Relaxed crystal structures

K2SnSe2S (C2/m), relaxed in r2SCAN+rVV10:
{"group": "C2/m", "cell": {"a": 14.171, "b": 6.901, "c": 9.833, "beta": 126.51}, "sites": [["K", "4i", 0.0843, 0, 0.3634], ["K", "4i", 0.325, 0, 0.189], ["Sn", "4i", 0.3708, 0, 0.8065], ["Se", "4i", 0.1841, 0, 0.7737], ["Se", "4i", 0.3755, 0, 0.5597], ["S", "4g", 0, 0.2381, 0]]}

K2SnO3 (Pnma), relaxed in r2SCAN+rVV10:
{"group": "Pnma", "cell": {"a": 5.736, "b": 10.264, "c": 6.982}, "sites": [["K", "8d", 0.2331, 0.0877, 0.8879], ["Sn", "4c", 0.267, 0.25, 0.3408], ["O", "4c", 0.3416, 0.25, 0.6101], ["O", "8d", 0.0059, 0.1197, 0.2745]]}

KSnF3 (P212121), relaxed in r2SCAN+rVV10:
{"group": "P2_12_12_1", "cell": {"a": 5.745, "b": 4.542, "c": 14.106}, "sites": [["K", "4a", 0.3069, 0.3156, 0.1745], ["Sn", "4a", 0.1884, 0.4154, 0.4263], ["F", "4a", 0.4871, 0.3093, 0.3504], ["F", "4a", 0.355, 0.2959, 0.8159], ["F", "4a", 0.1091, 0.2751, -0.0069]]}

KSnCl3 (P212121), relaxed in r2SCAN+rVV10:
{"group": "P2_12_12_1", "cell": {"a": 7.745, "b": 4.49, "c": 16.738}, "sites": [["K", "4a", 0.2712, 0.2501, 0.1954], ["Sn", "4a", 0.1979, 0.3582, 0.4319], ["Cl", "4a", 0.4876, 0.2583, 0.3608], ["Cl", "4a", 0.3626, 0.2661, 0.8144], ["Cl", "4a", 0.1519, 0.2491, 0.0174]]}

KSnF3 (P-1), relaxed in r2SCAN+rVV10:
{"group": "P-1", "cell": {"a": 7.929, "b": 9.804, "c": 10.095, "alpha": 80.97, "beta": 72.3, "gamma": 73.76}, "sites": [["K", "2i", 0.0444, 0.3822, 0.3603], ["K", "2i", 0.2428, 0.0108, 0.49], ["K", "2i", 0.2431, 0.5186, 0.9862], ["K", "2i", 0.4467, 0.6515, 0.608], ["Sn", "2i", 0.0419, 0.1157, 0.1418], ["Sn", "2i", 0.2307, 0.2444, 0.7484], ["Sn", "2i", 0.296, 0.7128, 0.2522], ["Sn", "2i", 0.4708, 0.8593, 0.8741], ["F", "2i", 0.0563, 0.6349, 0.2309], ["F", "2i", 0.0664, 0.3217, 0.0745], ["F", "2i", 0.0903, 0.8652, 0.3567], ["F", "2i", 0.1114, 0.8143, 0.6677], ["F", "2i", 0.2256, 0.7816, 0.8998], ["F", "2i", 0.2389, 0.2733, 0.543], ["F", "2i", 0.2456, 0.137, 0.2453], ["F", "2i", 0.264, 0.4461, 0.7396], ["F", "2i", 0.2653, 0.5764, 0.4271], ["F", "2i", 0.4227, 0.3547, 0.1651], ["F", "2i", 0.4436, 0.9094, 0.6754], ["F", "2i", 0.4574, 0.7883, 0.356]]}

K2CaSnF6 (Pc), relaxed in r2SCAN+rVV10:
{"group": "Pn", "cell": {"a": 6.237, "b": 6.48, "c": 8.43, "beta": 88.91}, "sites": [["Sn", "2a", 0.03, 0.7446, 0.02], ["Ca", "2a", 0.0195, 0.7976, 0.5014], ["K", "2a", 0.5193, 0.6904, 0.258], ["K", "2a", 0.5149, 0.7399, 0.7433], ["F", "2a", 0.1413, 0.887, 0.2624], ["F", "2a", 0.9451, 0.7369, 0.7632], ["F", "2a", 0.7491, 0.932, 0.0592], ["F", "2a", 0.3322, 0.4629, 0.915], ["F", "2a", 0.2141, 0.0142, 0.9454], ["F", "2a", 0.7811, 0.4267, 0.0175]]}

K2CaSnCl6 (P21/c), relaxed in r2SCAN+rVV10:
{"group": "P2_1/c", "cell": {"a": 7.149, "b": 7.715, "c": 12.613, "beta": 124.18}, "sites": [["K", "4e", 0.2815, 0.0844, 0.7502], ["Ca", "2a", 0, 0, 0], ["Sn", "2d", 0.5, 0, 0.5], ["Cl", "4e", 0.1246, 0.0382, 0.2452], ["Cl", "4e", 0.2394, 0.6985, 0.0607], ["Cl", "4e", 0.369, 0.1876, 0.0586]]}

K2SnCl4 (Cc), relaxed in r2SCAN:
{"group": "Cc", "cell": {"a": 9.13, "b": 13.126, "c": 8.167, "beta": 122.46}, "sites": [["Sn", "4a", 0.7575, 0.8611, 0.315], ["K", "4a", 0.8956, 0.1826, 0.3782], ["K", "4a", 0.331, 0.0732, 0.159], ["Cl", "4a", -0.0261, 0.0303, 0.1049], ["Cl", "4a", 0.5504, 0.2793, 0.3306], ["Cl", "4a", 0.7933, 0.6947, 0.4983], ["Cl", "4a", 0.5569, 0.0853, -0.0217]]}

K2SnCl4 (Cc), relaxed in r2SCAN+rVV10:
{"group": "Cc", "cell": {"a": 9.096, "b": 12.831, "c": 8.021, "beta": 122.81}, "sites": [["Sn", "4a", 0.7575, 0.8613, 0.315], ["K", "4a", 0.898, 0.1838, 0.3844], ["K", "4a", 0.3256, 0.0674, 0.1534], ["Cl", "4a", -0.0243, 0.0276, 0.115], ["Cl", "4a", 0.5536, 0.2752, 0.3408], ["Cl", "4a", 0.7942, 0.6901, 0.5033], ["Cl", "4a", 0.562, 0.0839, -0.0113]]}

K2SnF4 (Cc), relaxed in r2SCAN:
{"group": "Cc", "cell": {"a": 7.433, "b": 11.766, "c": 6.832, "beta": 121.1}, "sites": [["Sn", "4a", 0.7575, 0.867, 0.315], ["K", "4a", 0.9015, 0.1801, 0.3923], ["K", "4a", 0.351, 0.0801, 0.1925], ["F", "4a", -0.0266, 0.0468, 0.1074], ["F", "4a", 0.5486, 0.2923, 0.3415], ["F", "4a", 0.7905, 0.7162, 0.485], ["F", "4a", 0.5594, 0.1035, -0.0287]]}

K3SnCl5 (P21/c), relaxed in r2SCAN:
{"group": "P2_1/c", "cell": {"a": 15.541, "b": 8.85, "c": 7.991, "beta": 102.54}, "sites": [["Sn", "4e", 0.2831, 0.465, 0.1235], ["K", "4e", 0.2036, -0.0223, 0.0964], ["K", "4e", 1.0016, 0.3279, 0.1602], ["K", "4e", 0.4732, 0.8005, 0.2961], ["Cl", "4e", 0.1324, 0.6173, 0.1852], ["Cl", "4e", 0.3779, 0.3786, -0.1137], ["Cl", "4e", 0.1585, 0.3287, 0.9091], ["Cl", "4e", 0.3092, 0.7167, 0.9857], ["Cl", "2a", 0, 0, 0], ["Cl", "2b", 0.5, 0, 0]]}

K2SnCl4·H2O (Pnma), relaxed in r2SCAN+rVV10:
{"group": "Pbnm", "cell": {"a": 8.018, "b": 12.311, "c": 8.892}, "sites": [["K", "8d", 0.1042, 0.3161, -0.0202], ["Sn", "4c", 0.0084, 0.0111, 0.25], ["Cl", "8d", 0.2225, 0.0644, 0.041], ["Cl", "4c", 0.8889, 0.2384, 0.25], ["Cl", "4c", 0.1321, 0.8105, 0.25], ["O", "4c", 0.9164, 0.5159, 0.25], ["H", "8d", 0.8716, 0.4754, 0.1655]]}

K2SnCl4·H2O (Pnma), relaxed in r2SCAN+rVV10:
{"group": "Pnma", "cell": {"a": 11.81, "b": 9.117, "c": 7.994}, "sites": [["K", "8d", 0.1784, 0.0182, 0.1171], ["Sn", "4c", 0.009, 0.25, 0.4841], ["O", "4c", 0.0325, 0.25, 0.0506], ["H", "4c", 0.0354, 0.25, 0.9294], ["H", "4c", 0.4521, 0.25, 0.4211], ["Cl", "4c", 0.2637, 0.25, 0.3872], ["Cl", "4c", 0.3071, 0.25, 0.8831], ["Cl", "8d", 0.062, 0.0528, 0.7051]]}

K2SnCl3F (Cc), relaxed in r2SCAN:
{"group": "Cc", "cell": {"a": 8.866, "b": 12.316, "c": 8.334, "beta": 122.34}, "sites": [["Sn", "4a", 0.7575, 0.8657, 0.315], ["K", "4a", 0.8983, 0.1751, 0.3852], ["K", "4a", 0.302, 0.0647, 0.1582], ["F", "4a", 0.9535, 0.036, 0.0205], ["Cl", "4a", 0.5498, 0.2823, 0.3164], ["Cl", "4a", 0.7975, 0.683, 0.5074], ["Cl", "4a", 0.5815, 0.0719, 0.0031]]}

CsK3Sn2Cl8 (P1), relaxed in r2SCAN:
{"group": "P1", "cell": {"a": 8.148, "b": 8.379, "c": 8.269, "alpha": 74.08, "beta": 109.54, "gamma": 68.5}, "sites": [["Sn", "1a", 0.6186, 0.1036, 0.315], ["Sn", "1a", 0.8532, 0.4168, 0.8002], ["K", "1a", 0.0708, 0.2952, 0.3804], ["K", "1a", 0.686, 0.9472, 0.8665], ["Cs", "1a", 0.3552, 0.7515, 0.146], ["K", "1a", 0.2338, 0.578, 0.6802], ["Cl", "1a", -0.0547, 0.1182, 0.0807], ["Cl", "1a", 0.9438, 0.9907, 0.6118], ["Cl", "1a", 0.8148, 0.7664, 0.3098], ["Cl", "1a", 0.2458, 0.1905, 0.8267], ["Cl", "1a", 0.4798, 0.9305, 0.4802], ["Cl", "1a", 0.0721, 0.5237, 0.9992], ["Cl", "1a", 0.6082, 0.5811, 0.9312], ["Cl", "1a", 0.4652, 0.3524, 0.5083]]}

CsK3Sn2Cl8 (P1), relaxed in r2SCAN+rVV10:
{"group": "P1", "cell": {"a": 8.033, "b": 8.283, "c": 8.105, "alpha": 73.67, "beta": 109.74, "gamma": 68.82}, "sites": [["Sn", "1a", 0.6186, 0.1036, 0.315], ["Sn", "1a", 0.8584, 0.4091, 0.804], ["K", "1a", 0.0705, 0.2935, 0.3888], ["K", "1a", 0.6975, 0.9355, 0.877], ["Cs", "1a", 0.3591, 0.7442, 0.1541], ["K", "1a", 0.2407, 0.5771, 0.6888], ["Cl", "1a", -0.0511, 0.1077, 0.0925], ["Cl", "1a", 0.9507, 0.9902, 0.6214], ["Cl", "1a", 0.8206, 0.7565, 0.3232], ["Cl", "1a", 0.2601, 0.1813, 0.8442], ["Cl", "1a", 0.4779, 0.9277, 0.4852], ["Cl", "1a", 0.0825, 0.5168, 1.0086], ["Cl", "1a", 0.6203, 0.5715, 0.9464], ["Cl", "1a", 0.4724, 0.3459, 0.5214]]}

CsK3Sn2Cl8 (P1), relaxed in r2SCAN+rVV10:
{"group": "P1", "cell": {"a": 8.243, "b": 8.273, "c": 8.204, "alpha": 73.02, "beta": 112.09, "gamma": 69.14}, "sites": [["Sn", "1a", 0.6186, 0.1036, 0.315], ["Sn", "1a", 0.8234, 0.4212, 0.8523], ["K", "1a", 0.0939, 0.2789, 0.462], ["K", "1a", 0.7258, 0.9309, 0.9223], ["Cs", "1a", 0.3644, 0.74, 0.2065], ["K", "1a", 0.2212, 0.5839, 0.7714], ["Cl", "1a", -0.0433, 0.1019, 0.1585], ["Cl", "1a", 0.9409, 1.0144, 0.6603], ["Cl", "1a", 0.8284, 0.7509, 0.3715], ["Cl", "1a", 0.3198, 0.1539, 0.9282], ["Cl", "1a", 0.4904, 0.949, 0.5142], ["Cl", "1a", 0.1044, 0.5037, 0.0951], ["Cl", "1a", 0.6173, 0.5891, 0.9864], ["Cl", "1a", 0.4976, 0.387, 0.6409]]}

CsK3Sn2Cl8 (P1), relaxed in r2SCAN+rVV10:
{"group": "P1", "cell": {"a": 7.748, "b": 13.025, "c": 4.389, "alpha": 97.64, "beta": 88.85, "gamma": 90.1}, "sites": [["Sn", "1a", 0.01, 0.01, 0.05], ["Sn", "1a", 0.523, 0.5068, 0.9634], ["Cs", "1a", 0.0853, 0.3649, 0.699], ["K", "1a", 0.9231, 0.7136, 0.452], ["K", "1a", 0.4251, 0.8227, 0.495], ["K", "1a", 0.5871, 0.1782, 0.6182], ["Cl", "1a", 0.2453, 0.0523, 0.6297], ["Cl", "1a", 0.7724, 0.9535, 0.6104], ["Cl", "1a", 0.2937, 0.5811, 0.3701], ["Cl", "1a", 0.785, 0.4912, 0.3087], ["Cl", "1a", 0.4132, 0.3128, 0.1738], ["Cl", "1a", 0.6357, 0.704, -0.043], ["Cl", "1a", 0.1469, 0.808, -0.017], ["Cl", "1a", 0.8691, 0.2051, 0.1209]]}
